Relaxed crystal structures

LiMg6AlO8 (Fm-3m), relaxed in r2SCAN+rVV10:
{"group": "Fm-3m", "cell": {"a": 8.306}, "sites": [["Al", "4a", 0, 0, 0], ["Li", "4b", 0.5, 0.5, 0.5], ["Mg", "24d", 0, 0.25, 0.25], ["O", "8c", 0.25, 0.25, 0.25], ["O", "24e", 0.2348, 0, 0]]}

LiMg2AlO4 (Cmmm), relaxed in r2SCAN+rVV10:
{"group": "Cmmm", "cell": {"a": 8.216, "b": 5.846, "c": 2.88}, "sites": [["Al", "2a", 0, 0, 0], ["Li", "2b", 0.5, 0, 0], ["Mg", "4f", 0.25, 0.25, 0.5], ["O", "4g", 0.2343, 0, 0], ["O", "4j", 0, 0.2241, 0.5]]}

LiMg6ScO8 (Fm-3m), relaxed in r2SCAN+rVV10:
{"group": "Fm-3m", "cell": {"a": 8.45}, "sites": [["Sc", "4a", 0, 0, 0], ["Li", "4b", 0.5, 0.5, 0.5], ["Mg", "24d", 0, 0.25, 0.25], ["O", "8c", 0.25, 0.25, 0.25], ["O", "24e", 0.2462, 0, 0]]}

Li2Mg12ScAlO16 (R-3m), relaxed in r2SCAN+rVV10:
{"group": "R-3m", "cell": {"a": 5.926, "c": 29.02}, "sites": [["Al", "3a", 0, 0, 0], ["Sc", "3b", 0, 0, 0.5], ["Li", "6c", 0, 0, 0.2485], ["Mg", "9e", 0.5, 0, 0], ["Mg", "9d", 0.5, 0, 0.5], ["Mg", "18h", 0.1652, 0.8348, 0.0821], ["O", "6c", 0, 0, 0.1251], ["O", "6c", 0, 0, 0.375], ["O", "18h", 0.8447, 0.1553, 0.0385], ["O", "18h", 0.8349, 0.1651, 0.5417]]}

Li2Mg12ScAlO16 (R-3m), relaxed in r2SCAN:
{"group": "R-3m", "cell": {"a": 5.939, "c": 29.084}, "sites": [["Al", "3a", 0, 0, 0], ["Sc", "3b", 0, 0, 0.5], ["Li", "6c", 0, 0, 0.2484], ["Mg", "9e", 0.5, 0, 0], ["Mg", "9d", 0.5, 0, 0.5], ["Mg", "18h", 0.1652, 0.8348, 0.0821], ["O", "6c", 0, 0, 0.125], ["O", "6c", 0, 0, 0.3749], ["O", "18h", 0.8449, 0.1551, 0.0385], ["O", "18h", 0.835, 0.165, 0.5416]]}

Li2Mg12ScAlO16 (P4/mmm), relaxed in r2SCAN+rVV10:
{"group": "P4/mmm", "cell": {"a": 5.926, "c": 8.376}, "sites": [["Al", "1a", 0, 0, 0], ["Sc", "1d", 0.5, 0.5, 0.5], ["Li", "1c", 0.5, 0.5, 0], ["Li", "1b", 0, 0, 0.5], ["Mg", "2f", 0, 0.5, 0], ["Mg", "2e", 0, 0.5, 0.5], ["Mg", "8r", 0.2475, 0.2475, 0.2468], ["O", "4i", 0, 0.5, 0.25], ["O", "4j", 0.2329, 0.2329, 0], ["O", "2g", 0, 0, 0.2304], ["O", "4k", 0.2519, 0.2519, 0.5], ["O", "2h", 0.5, 0.5, 0.2497]]}

Li2Mg12ScAlO16 (Pmmm), relaxed in r2SCAN+rVV10:
{"group": "Pmmm", "cell": {"a": 5.93, "b": 5.943, "c": 8.342}, "sites": [["Al", "1a", 0, 0, 0], ["Sc", "1b", 0.5, 0, 0], ["Li", "1e", 0, 0.5, 0], ["Li", "1f", 0.5, 0.5, 0], ["Mg", "1c", 0, 0, 0.5], ["Mg", "1d", 0.5, 0, 0.5], ["Mg", "1g", 0, 0.5, 0.5], ["Mg", "1h", 0.5, 0.5, 0.5], ["Mg", "8A", 0.2467, 0.2591, 0.2476], ["O", "4y", 0.2337, 0.2276, 0], ["O", "4z", 0.249, 0.2471, 0.5], ["O", "2q", 0, 0, 0.2378], ["O", "2s", 0.5, 0, 0.2501], ["O", "2r", 0, 0.5, 0.2554], ["O", "2t", 0.5, 0.5, 0.2498]]}
